Relaxed structures from a DFT study of gaseous IrOI2; name: diiodooxoiridium

They can include metastable forms and fragments. An ion may have rearranged or come apart. Learned potentials proposed many of the starting structures.

The neutral form of IrOI2 (2 I, 1 Ir and 1 O atoms, doublet), relaxed in ωB97X-D3(BJ):
4
pbc="F F F"
Ir -0.068 0.058 -0.197
O -0.589 0.505 -1.711
I -1.623 0.105 1.74
I 2.28 -0.668 0.168

The cation of IrOI2 (2 I, 1 Ir and 1 O atoms, charge +1, singlet), relaxed in ωB97X-D3(BJ):
4
pbc="F F F"
Ir -0.112 0.068 -0.256
O -0.751 0.452 -1.704
I -1.339 0.061 1.845
I 2.202 -0.581 0.115

The anion of IrOI2 (2 I, 1 Ir and 1 O atoms, charge -1, triplet), relaxed in ωB97X-D3(BJ):
4
pbc="F F F"
Ir 0.025 -0.035 0.081
O -0.45 0.629 -1.427
I -2.066 0.149 1.596
I 2.492 -0.744 -0.25
